Relaxed structures: Pnma Ni2Si(001) on P4/mbm V3B2(110)

4 cells of Ni2Si(001) on 3 of V3B2(110), with [120] along [1-11]; the film is strained by +3.3% and −3.4% in the plane and +0.4% along its normal. The learned potential PET-MAD placed the film on the substrate, for up to three pairs of terminations. DFT then relaxed up to 6 Å on each side of the interface, with the rest of the substrate held and the rest of the film rigid, and the same atoms of each slab alone.

The interface (36 B, 64 Ni, 32 Si and 54 V atoms), relaxed in r2SCAN+rVV10:
186
Lattice="3.0025 8.0583 0 -9.0076 0 0 0 0 40.32" pbc="T T F"
V -6.012 3.979 7.308
V -3.009 3.979 7.308
V -0.007 3.979 7.308
V -4.505 5.897 7.908
V -1.503 5.897 7.908
V 1.5 5.897 7.908
B -6.003 2.092 8.431
B -3.001 2.092 8.431
B 0.002 2.092 8.431
V -7.505 0.659 9.142
V -4.502 0.659 9.142
V -1.499 0.659 9.142
B -6.006 5.14 9.242
B -3.003 5.14 9.242
B -0.001 5.14 9.242
B -6.006 6.935 9.17
B -3.003 6.935 9.17
B -0.001 6.935 9.17
V -7.506 3.473 9.266
V -4.503 3.473 9.266
V -1.501 3.473 9.266
B -6.004 2.003 10.148
B -3.002 2.003 10.148
B 0.001 2.003 10.148
V -4.504 6.054 10.656
V -1.502 6.054 10.656
V 1.501 6.054 10.656
V -6.004 0.004 11.179
V -3.002 0.004 11.179
V 0.001 0.004 11.179
V -6.005 4.042 11.261
V -3.003 4.042 11.261
V 0 4.042 11.261
V -7.506 2.008 11.819
V -4.504 2.008 11.819
V -1.501 2.008 11.819
B -6.005 6.059 12.342
B -3.003 6.059 12.342
B 0 6.059 12.342
B -6.005 1.121 13.233
B -3.002 1.121 13.233
B 0 1.121 13.233
B -6.005 2.908 13.233
B -3.002 2.908 13.233
B 0 2.908 13.233
V -4.504 4.606 13.233
V -1.501 4.606 13.233
V 1.501 4.606 13.233
V -4.504 7.482 13.233
V -1.501 7.482 13.233
V 1.501 7.482 13.233
B -6.006 6.045 14.127
B -3.006 6.049 14.127
B -0.001 6.048 14.125
V -7.505 2.02 14.657
V -4.508 2.024 14.663
V -1.503 2.024 14.653
V -3.007 4.035 15.25
V 0 4.03 15.249
V -6.003 8.052 15.247
V -3.008 8.051 15.25
V -0.003 8.056 15.233
V -6.008 4.034 15.262
V -4.512 6.029 15.836
V -1.504 6.038 15.815
V 1.504 6.033 15.825
B -3.01 2.028 16.335
B -0.001 2.012 16.345
B -6.012 2.011 16.351
V -7.505 0.582 17.207
V -4.504 0.594 17.185
V -1.506 0.593 17.157
B 0 6.93 17.235
V -4.518 3.438 17.301
V -7.521 3.451 17.268
V -1.503 3.457 17.261
B -6.013 5.147 17.332
B -3.015 5.143 17.281
B 0.005 5.136 17.266
B -6.017 6.941 17.276
B -2.994 6.946 17.277
B -6.065 1.976 18.125
B -2.951 1.997 18.099
B -0.048 2.029 18.124
V -1.493 5.988 18.602
V 1.471 6.034 18.649
V -4.484 6.087 18.635
Ni -3.008 0.018 19.011
Si -0.045 0.05 19.122
Ni -5.85 0.087 19.25
V -3.015 4.045 19.301
V 0.027 4.062 19.317
V -6.117 3.984 19.358
Ni -7.63 1.906 19.533
Si -4.512 2.042 19.51
Ni -1.529 1.987 19.639
Si -2.929 6.205 20.594
Si -0.146 6.451 20.692
Ni -4.783 4.994 20.924
Ni 1.776 7.738 20.985
Ni -4.662 7.785 20.971
Ni -3.924 0.57 21.062
Ni 1.644 5.163 21.132
Ni -1.397 4.546 21.164
Ni -6.052 1.802 21.359
Ni -3.567 3.06 21.548
Si 0.978 3.077 21.583
Si -2.11 1.506 22.047
Si -5.808 6.322 22.306
Si -2.575 7.841 22.3
Ni 0.011 1.324 22.725
Ni -5.997 3.784 22.741
Ni -3.123 5.585 22.791
Ni 0.023 7.435 22.856
Ni -1.637 3.415 23.323
Ni -4.495 1.5 23.427
Ni 1.46 5.595 23.569
Ni -4.456 7.634 23.578
Si -6.823 1.748 23.671
Si -0.813 5.461 23.783
Si -3.852 3.621 23.885
Si 2.198 7.639 24.132
Ni 0.717 3.412 24.192
Ni -2.175 1.325 24.388
Ni -5.175 5.407 24.4
Ni -2.086 7.298 24.411
Ni -8.547 1.081 25.249
Ni -5.651 2.999 25.196
Ni -2.591 4.999 25.231
Ni 0.325 7.022 25.285
Si -3.996 0.784 25.616
Si -0.994 2.798 25.616
Si -6.999 4.813 25.616
Si -3.996 6.827 25.616
Ni -6.241 0.827 26.255
Ni -3.238 2.841 26.255
Ni -0.236 4.856 26.255
Ni -6.241 6.87 26.255
Ni -1.737 0.826 26.885
Ni -7.742 2.84 26.885
Ni -4.74 4.855 26.885
Ni -1.737 6.869 26.885
Si -8.5 0.783 27.525
Si -5.497 2.797 27.525
Si -2.494 4.812 27.525
Si 0.508 6.827 27.525
Ni -4.102 0.995 27.891
Ni -1.099 3.01 27.891
Ni -7.104 5.025 27.891
Ni -4.102 7.039 27.891
Ni -6.644 1.29 28.755
Ni -3.641 3.305 28.755
Ni -0.638 5.32 28.755
Ni 2.364 7.334 28.755
Si -2.244 1.486 29.13
Si 0.758 3.501 29.13
Si -5.247 5.516 29.13
Si -2.244 7.53 29.13
Ni 0.001 1.451 29.766
Ni -6.004 3.465 29.766
Ni -3.001 5.48 29.766
Ni 0.001 7.495 29.766
Ni -4.499 1.442 30.332
Ni -1.497 3.457 30.332
Ni 1.506 5.471 30.332
Ni -4.499 7.486 30.332
Si -6.768 1.5 31.02
Si -3.765 3.514 31.02
Si -0.763 5.529 31.02
Si 2.24 7.543 31.02
Ni -2.112 1.267 31.421
Ni 0.89 3.282 31.421
Ni -5.115 5.296 31.421
Ni -2.112 7.311 31.421
Ni -8.629 1.002 32.257
Ni -5.627 3.017 32.257
Ni -2.624 5.031 32.257
Ni 0.379 7.046 32.257
Si -4.03 0.822 32.628
Si -1.027 2.837 32.628
Si -7.032 4.851 32.628
Si -4.03 6.866 32.628
Ni -6.229 0.809 33.08
Ni -3.227 2.824 33.08
Ni -0.224 4.839 33.08
Ni -6.229 6.853 33.08

The strained slab of Pnma Ni2Si(001) alone (64 Ni and 32 Si atoms), relaxed in r2SCAN+rVV10:
96
Lattice="3.0025 8.0583 0 -9.0076 0 0 0 0 26.88" pbc="T T F"
Ni -1.718 0.897 6.86
Ni -1.913 6.861 6.865
Ni -7.566 2.936 7.189
Ni -5.009 4.703 7.19
Si -8.523 0.926 7.347
Si -5.375 2.554 7.326
Si -2.732 4.861 7.355
Si 0.305 7.014 7.377
Ni -4.052 0.866 7.84
Ni -1.135 3.089 7.773
Ni -4.252 7.007 7.799
Ni 1.643 5.254 7.863
Ni -6.586 1.158 8.63
Ni -3.571 3.185 8.63
Ni -0.813 5.399 8.593
Ni 2.306 7.475 8.596
Si -2.163 1.457 8.993
Si -2.284 7.424 9.005
Si 0.609 3.692 9.095
Si -5.462 5.653 9.113
Ni -6.058 3.469 9.552
Ni 0.07 1.518 9.681
Ni -3.14 5.424 9.689
Ni -0.022 7.497 9.74
Ni -4.555 1.449 10.273
Ni -1.52 3.493 10.301
Ni -4.554 7.502 10.326
Ni 1.475 5.534 10.377
Si -6.791 1.527 10.893
Si -3.796 3.494 10.908
Si -0.812 5.563 10.908
Si 2.192 7.63 10.899
Ni -2.208 1.348 11.294
Ni 0.836 3.328 11.313
Ni -5.166 5.307 11.317
Ni -2.196 7.357 11.296
Ni -8.629 0.997 12.176
Ni -5.637 2.997 12.152
Ni -2.631 5.015 12.168
Ni 0.37 7.048 12.184
Si -4.027 0.79 12.541
Si -1.024 2.805 12.541
Si -7.029 4.819 12.541
Si -4.026 6.834 12.541
Ni -6.271 0.833 13.181
Ni -3.269 2.848 13.181
Ni -0.266 4.862 13.181
Ni -6.271 6.877 13.181
Ni -1.768 0.832 13.81
Ni -7.773 2.847 13.81
Ni -4.77 4.861 13.81
Ni -1.768 6.876 13.81
Si -8.53 0.789 14.45
Si -5.527 2.804 14.45
Si -2.525 4.819 14.45
Si 0.478 6.833 14.45
Ni -4.132 1.002 14.817
Ni -1.13 3.017 14.817
Ni 1.873 5.031 14.817
Ni -4.132 7.046 14.817
Ni -6.674 1.297 15.68
Ni -3.671 3.312 15.68
Ni -0.669 5.326 15.68
Ni 2.334 7.341 15.68
Si -2.275 1.493 16.056
Si 0.728 3.508 16.056
Si -5.277 5.522 16.056
Si -2.275 7.537 16.056
Ni -0.029 1.458 16.691
Ni -6.034 3.472 16.691
Ni -3.031 5.487 16.691
Ni -0.029 7.501 16.691
Ni -4.53 1.449 17.258
Ni -1.527 3.464 17.258
Ni 1.475 5.478 17.258
Ni -4.53 7.493 17.258
Si -6.798 1.506 17.945
Si -3.796 3.521 17.945
Si -0.793 5.536 17.945
Si 2.209 7.55 17.945
Ni -2.143 1.274 18.346
Ni 0.86 3.288 18.346
Ni -5.145 5.303 18.346
Ni -2.143 7.317 18.346
Ni 0.348 1.009 19.183
Ni -5.657 3.024 19.183
Ni -2.655 5.038 19.183
Ni 0.348 7.053 19.183
Si -4.06 0.829 19.553
Si -1.058 2.843 19.553
Si -7.062 4.858 19.553
Si -4.06 6.872 19.553
Ni -6.259 0.816 20.006
Ni -3.257 2.831 20.006
Ni -0.254 4.845 20.006
Ni -6.259 6.86 20.006

The interface (36 B, 64 Ni, 32 Si and 54 V atoms), relaxed in r2SCAN+rVV10:
186
Lattice="3.0025 8.0583 0 -9.0076 0 0 0 0 40.32" pbc="T T F"
B -6.003 2.015 7.404
B -3.001 2.015 7.404
B 0.002 2.015 7.404
V -7.505 0.606 8.074
V -4.503 0.606 8.074
V -1.501 0.606 8.074
V -7.507 3.428 8.074
V -4.505 3.428 8.074
V -1.502 3.428 8.074
B -6.004 5.157 8.232
B -3.002 5.157 8.232
B 0.001 5.157 8.232
B -6.004 6.932 8.231
B -3.002 6.932 8.231
B 0.001 6.932 8.231
B -6.006 2.015 9.085
B -3.003 2.015 9.085
B -0.001 2.015 9.085
V -4.503 6.044 9.494
V -1.5 6.044 9.494
V 1.502 6.044 9.494
V -6.005 0.011 10.134
V -3.002 0.011 10.134
V 0 0.011 10.134
V -6.005 4.018 10.136
V -3.003 4.018 10.136
V 0 4.018 10.136
V -7.506 2.014 10.726
V -4.504 2.014 10.726
V -1.501 2.014 10.726
B -6.005 6.045 11.242
B -3.002 6.045 11.242
B 0 6.045 11.242
B -6.006 1.115 12.149
B -3.003 1.115 12.149
B -0.001 1.115 12.149
B -6.006 2.913 12.149
B -3.003 2.913 12.149
B 0 2.913 12.149
V -4.503 4.608 12.146
V -1.501 4.608 12.146
V 1.502 4.608 12.146
V -4.504 7.48 12.147
V -1.502 7.48 12.147
V 1.501 7.48 12.147
B -6.005 6.044 13.031
B -3.002 6.044 13.031
B 0 6.044 13.031
V -7.509 2.017 13.572
V -4.503 2.017 13.57
V -1.501 2.016 13.573
V -3.007 8.056 14.15
V -6.005 4.04 14.164
V -3.003 4.033 14.159
V 0.003 4.033 14.163
V 0.005 8.055 14.163
V 2.994 8.054 14.168
V -4.518 6.046 14.733
V -1.499 6.043 14.719
V 1.503 6.048 14.748
B -6.002 2.025 15.257
B -2.999 2.016 15.273
B -0.002 2.016 15.271
V -4.504 0.579 16.147
B -3.024 6.947 16.137
V -7.512 0.587 16.154
V -1.5 0.587 16.181
V -1.498 3.449 16.164
V -7.505 3.453 16.165
V -4.498 3.458 16.167
B -3.02 5.131 16.163
B 0.005 5.146 16.192
B -6.017 5.156 16.221
B -6.023 6.953 16.227
B 0.01 6.95 16.191
B -5.979 2.034 17.026
B -3.002 2.02 17.065
B 0.003 2.002 17.058
V -1.537 6.065 17.44
V -4.495 6.052 17.521
V 1.461 6.049 17.655
V -6.02 0.01 18.136
V -3.009 0.035 18.237
V 0.003 3.947 18.203
V -8.957 0.074 18.313
V -5.972 4.046 18.289
V -2.973 4.026 18.256
V -4.519 1.991 18.646
V -7.423 2.063 18.617
V -1.501 1.989 18.704
Si -0.604 5.901 19.573
Ni -3.131 5.795 19.803
Ni -5.542 6.229 19.805
Ni 1.378 4.697 20.105
Si 1.487 7.046 20.085
Ni -1.752 7.755 20.078
Si -7.174 0.131 20.302
Ni -1.175 3.934 20.378
Si -3.205 2.863 20.514
Ni -5.07 4.055 20.601
Ni 0.661 2.338 20.727
Ni -2.672 0.717 20.825
Ni -5.742 1.796 21.136
Ni -0.12 0.146 21.483
Ni -0.12 6.386 21.66
Ni -2.883 4.544 21.931
Si -4.503 6.053 21.852
Si -1.261 2.119 21.976
Si -6.979 3.64 21.995
Si -4.39 0.107 22.207
Ni -6.736 5.922 22.415
Ni -3.666 8.053 22.601
Ni -3.543 2.168 22.72
Ni -0.336 4.11 22.684
Ni -5.029 4.102 23.25
Ni -2.071 0.063 23.292
Ni -8.109 1.992 23.287
Ni -1.95 6.184 23.396
Si -5.819 2.023 23.732
Si -5.795 7.957 23.775
Si 0.293 5.999 23.895
Si -2.763 4.069 24.037
Ni -4.364 6.234 24.233
Ni -1.405 2.241 24.278
Ni -7.326 4.169 24.254
Ni -4.436 0.301 24.383
Ni -6.969 0.548 25.115
Ni 2.094 6.569 25.113
Ni -4.006 2.57 25.167
Ni -0.889 4.557 25.172
Si -2.544 0.743 25.521
Si 0.458 2.757 25.521
Si -5.547 4.772 25.521
Si -2.544 6.786 25.521
Ni -0.3 0.7 26.161
Ni -6.305 2.714 26.161
Ni -3.302 4.729 26.161
Ni -0.3 6.743 26.161
Ni -4.803 0.701 26.79
Ni -1.801 2.715 26.79
Ni 1.202 4.73 26.79
Ni -4.803 6.744 26.79
Si -7.048 0.743 27.43
Si -4.046 2.758 27.43
Si -1.043 4.772 27.43
Si 1.959 6.787 27.43
Ni -2.439 0.531 27.797
Ni 0.564 2.545 27.797
Ni -5.441 4.56 27.797
Ni -2.439 6.574 27.797
Ni -8.905 0.236 28.66
Ni -5.902 2.25 28.66
Ni -2.899 4.265 28.66
Ni 0.103 6.279 28.66
Si -4.296 0.04 29.036
Si -1.294 2.054 29.036
Si -7.299 4.069 29.036
Si -4.296 6.083 29.036
Ni -6.542 0.075 29.671
Ni -3.539 2.09 29.671
Ni -0.537 4.104 29.671
Ni -6.542 6.119 29.671
Ni -2.041 0.084 30.238
Ni -8.046 2.098 30.238
Ni -5.044 4.113 30.238
Ni -2.041 6.128 30.238
Si -8.78 0.026 30.925
Si -5.778 2.041 30.925
Si -2.775 4.056 30.925
Si 0.227 6.07 30.925
Ni -4.428 0.259 31.326
Ni -1.426 2.274 31.326
Ni 1.577 4.288 31.326
Ni -4.428 6.303 31.326
Ni -6.919 0.524 32.163
Ni -3.916 2.538 32.163
Ni -0.914 4.553 32.163
Ni 2.089 6.568 32.163
Si -2.511 0.704 32.533
Si 0.492 2.719 32.533
Si -5.513 4.733 32.533
Si -2.511 6.748 32.533
Ni -0.311 0.717 32.986
Ni -6.316 2.731 32.986
Ni -3.314 4.746 32.986
Ni -0.311 6.76 32.986

The interface (36 B, 64 Ni, 32 Si and 54 V atoms), relaxed in r2SCAN+rVV10:
186
Lattice="3.0025 8.0583 0 -9.0076 0 0 0 0 38.4" pbc="T T F"
V -7.506 2.019 6.67
V -4.504 2.019 6.67
V -1.501 2.019 6.67
V -6.006 0.015 7.023
V -3.003 0.015 7.023
V -0.001 0.015 7.023
V -6.004 4.019 7.022
V -3.002 4.019 7.022
V 0.001 4.019 7.022
V -4.504 6.043 7.725
V -1.502 6.043 7.725
V 1.501 6.043 7.725
B -6.005 2.016 8.229
B -3.003 2.016 8.229
B -0.001 2.016 8.229
V -7.506 0.57 9.105
V -4.503 0.57 9.105
V -1.501 0.57 9.105
V -7.506 3.458 9.108
V -4.503 3.458 9.108
V -1.501 3.458 9.108
B -6.006 5.142 9.068
B -3.003 5.142 9.068
B -0.001 5.142 9.068
B -6.006 6.944 9.067
B -3.003 6.944 9.067
B -0.001 6.944 9.067
B -6.005 2.014 10.007
B -3.002 2.014 10.007
B 0 2.014 10.007
V -4.504 6.044 10.536
V -1.501 6.044 10.536
V 1.502 6.044 10.536
V -6.005 4.035 11.112
V -3.002 4.035 11.112
V 0 4.035 11.112
V -6.004 8.053 11.11
V -3.002 8.053 11.11
V 0.001 8.053 11.11
V -7.507 2.014 11.692
V -4.504 2.014 11.692
V -1.502 2.014 11.692
B -6.005 6.044 12.221
B -3.002 6.044 12.221
B 0 6.044 12.221
B -6.005 1.117 13.121
B -3.002 1.123 13.118
B 0 1.12 13.115
B -6.004 2.906 13.117
B -3.004 2.913 13.123
B 0.001 2.909 13.115
V -4.503 4.617 13.123
V -1.505 4.611 13.119
V 1.503 4.61 13.115
V -4.502 7.474 13.12
V -1.501 7.476 13.12
V 1.504 7.476 13.111
B -5.997 6.046 14.012
B -3.001 6.042 14.021
B -0.003 6.044 14.007
V -7.505 2.007 14.554
V -4.504 2.017 14.558
V -1.502 2.019 14.563
V -8.999 0.011 15.117
V -6.005 0.001 15.134
V -3.008 0.009 15.126
V -6.003 4.023 15.119
V -2.997 4.021 15.147
V -0.005 4.019 15.121
V -1.498 6.039 15.713
V 1.504 6.053 15.66
V -4.495 6.039 15.759
B -6.003 1.99 16.244
B 0.005 2.014 16.237
B -3.007 2.037 16.253
V -7.496 0.553 17.129
V -4.487 0.579 17.11
V -1.537 0.6 17.091
V -7.491 3.445 17.088
V -4.55 3.45 17.085
B -6.031 5.14 17.11
B 0.021 5.13 17.085
B -6.037 6.973 17.086
B 0 6.952 17.102
V -1.468 3.442 17.166
B -2.962 5.148 17.165
B -2.97 6.938 17.152
B -3.109 2.007 18.028
B 0.022 1.955 17.971
B -5.993 2.073 18.005
Ni 1.466 6.073 18.193
Ni -1.376 6.03 18.331
Si -4.665 6.059 18.483
Ni -3.163 4.005 18.915
Ni 2.854 8.027 18.963
Si -5.821 0.08 19.09
Ni -5.987 4.244 19.208
Si 0.473 4.258 19.159
Ni -2.885 0.012 19.287
Si -1.53 2.019 19.332
Ni -7.508 2.078 19.305
Ni -4.62 2.01 19.499
Ni -3.046 6.095 20.085
Ni -1.308 4.096 20.512
Ni 1.536 6.126 20.565
Si -0.73 6.292 20.691
Ni -4.474 8.047 20.671
Si -0.787 0.163 21.09
Si -3.677 3.934 21.087
Si -6.389 1.955 21.183
Ni 1.117 3.784 21.312
Ni -5.105 5.788 21.336
Ni -2.069 8.053 21.347
Ni -2.189 1.97 21.452
Ni 0.351 7.644 22.234
Ni 0.523 1.582 22.28
Ni -5.513 3.585 22.334
Ni -2.353 5.528 22.301
Si -3.969 1.395 22.698
Si -0.828 3.366 22.653
Si -6.894 5.357 22.656
Si -3.822 7.23 22.672
Ni -6.136 7.433 23.236
Ni -3.139 3.408 23.314
Ni -0.084 5.431 23.272
Ni -6.169 1.347 23.355
Ni -1.639 1.371 23.907
Ni -7.66 3.4 23.918
Ni -4.656 5.408 23.938
Ni -1.649 7.418 23.93
Si -8.409 1.332 24.563
Si -5.407 3.347 24.563
Si -2.404 5.361 24.563
Si 0.599 7.376 24.563
Ni -4.01 1.543 24.929
Ni -1.007 3.558 24.929
Ni 1.995 5.573 24.929
Ni -4.01 7.587 24.929
Ni -6.562 1.857 25.798
Ni -3.56 3.871 25.798
Ni -0.557 5.886 25.798
Ni 2.445 7.901 25.798
Si -5.165 0.054 26.165
Si -2.163 2.069 26.165
Si 0.84 4.083 26.165
Si -5.166 6.098 26.165
Ni -2.921 0.011 26.805
Ni 0.082 2.026 26.805
Ni -5.923 4.041 26.805
Ni -2.921 6.055 26.805
Ni -7.427 0.021 27.389
Ni -4.424 2.036 27.389
Ni -1.422 4.051 27.389
Ni 1.581 6.065 27.389
Si -0.643 0.029 28.1
Si -6.648 2.044 28.1
Si -3.645 4.059 28.1
Si -0.643 6.073 28.1
Ni -2.053 1.877 28.417
Ni 0.949 3.892 28.417
Ni -5.056 5.907 28.417
Ni -2.053 7.921 28.417
Ni 0.486 1.569 29.28
Ni -5.519 3.584 29.28
Ni -2.517 5.598 29.28
Ni 0.486 7.613 29.28
Si -3.939 1.432 29.616
Si -0.936 3.446 29.616
Si -6.941 5.461 29.616
Si -3.939 7.475 29.616
Ni -6.174 1.459 30.456
Ni -3.172 3.473 30.456
Ni -0.169 5.488 30.456
Ni -6.174 7.502 30.456
Ni -1.653 1.42 30.838
Ni -7.658 3.434 30.838
Ni -4.656 5.449 30.838
Ni -1.653 7.463 30.838
Si -8.426 1.415 31.586
Si -5.423 3.429 31.586
Si -2.421 5.444 31.586
Si 0.582 7.459 31.586
Ni -3.99 1.559 31.789
Ni -0.987 3.573 31.789
Ni 2.015 5.588 31.789
Ni -3.99 7.603 31.789

The strained slab of Pnma Ni2Si(001) alone (64 Ni and 32 Si atoms), relaxed in r2SCAN+rVV10:
96
Lattice="3.0025 8.0583 0 -9.0076 0 0 0 0 25.92" pbc="T T F"
Ni -6.518 1.814 6.513
Ni -3.516 3.828 6.513
Ni -0.513 5.843 6.513
Ni 2.49 7.857 6.513
Si -2.092 1.98 6.74
Si 0.911 3.995 6.74
Si -5.095 6.009 6.74
Si -2.092 8.024 6.74
Ni 0.147 1.962 7.431
Ni -5.858 3.977 7.431
Ni -2.855 5.991 7.431
Ni 0.147 8.006 7.431
Ni -4.339 1.923 7.845
Ni -1.336 3.937 7.845
Ni 1.666 5.952 7.845
Ni -4.339 7.967 7.845
Si -6.609 1.983 8.684
Si -3.607 3.998 8.684
Si -0.604 6.012 8.684
Si 2.399 8.027 8.684
Ni -2.026 1.846 9.045
Ni 0.976 3.861 9.045
Ni -5.029 5.875 9.045
Ni -2.026 7.89 9.045
Ni 0.511 1.529 9.881
Ni -5.494 3.544 9.881
Ni -2.491 5.558 9.881
Ni 0.511 7.573 9.881
Si -3.888 1.347 10.236
Si -0.886 3.361 10.236
Si -6.891 5.376 10.236
Si -3.888 7.39 10.236
Ni -6.122 1.369 10.903
Ni -3.12 3.384 10.903
Ni -0.117 5.398 10.903
Ni -6.122 7.413 10.903
Ni -1.622 1.371 11.536
Ni -7.627 3.386 11.536
Ni -4.624 5.4 11.536
Ni -1.622 7.415 11.536
Si -8.384 1.334 12.161
Si -5.382 3.348 12.161
Si -2.379 5.363 12.161
Si 0.624 7.377 12.161
Ni -3.985 1.545 12.526
Ni -0.982 3.559 12.526
Ni 2.02 5.574 12.526
Ni -3.985 7.588 12.526
Ni -6.537 1.858 13.396
Ni -3.535 3.873 13.396
Ni -0.532 5.887 13.396
Ni 2.47 7.902 13.396
Si -5.14 0.056 13.763
Si -2.138 2.07 13.763
Si 0.865 4.085 13.763
Si -5.14 6.099 13.763
Ni -2.896 0.013 14.402
Ni 0.107 2.027 14.402
Ni -5.898 4.042 14.402
Ni -2.896 6.056 14.402
Ni -7.402 0.023 14.986
Ni -4.399 2.037 14.986
Ni -1.397 4.052 14.986
Ni 1.606 6.066 14.986
Si -0.618 0.031 15.697
Si -6.623 2.045 15.697
Si -3.62 4.06 15.697
Si -0.618 6.074 15.697
Ni -2.028 1.879 16.014
Ni 0.974 3.893 16.014
Ni -5.031 5.908 16.014
Ni -2.028 7.923 16.014
Ni 0.511 1.57 16.878
Ni -5.494 3.585 16.878
Ni -2.492 5.599 16.878
Ni 0.511 7.614 16.878
Si -3.914 1.433 17.213
Si -0.911 3.447 17.213
Si -6.916 5.462 17.213
Si -3.914 7.477 17.213
Ni -6.149 1.46 18.053
Ni -3.147 3.474 18.053
Ni -0.144 5.489 18.053
Ni -6.149 7.504 18.053
Ni -1.628 1.421 18.436
Ni -7.633 3.436 18.436
Ni -4.631 5.45 18.436
Ni -1.628 7.465 18.436
Si -8.401 1.416 19.183
Si -5.398 3.431 19.183
Si -2.396 5.445 19.183
Si 0.607 7.46 19.183
Ni -3.965 1.56 19.386
Ni -0.962 3.575 19.386
Ni 2.04 5.589 19.386
Ni -3.965 7.604 19.386
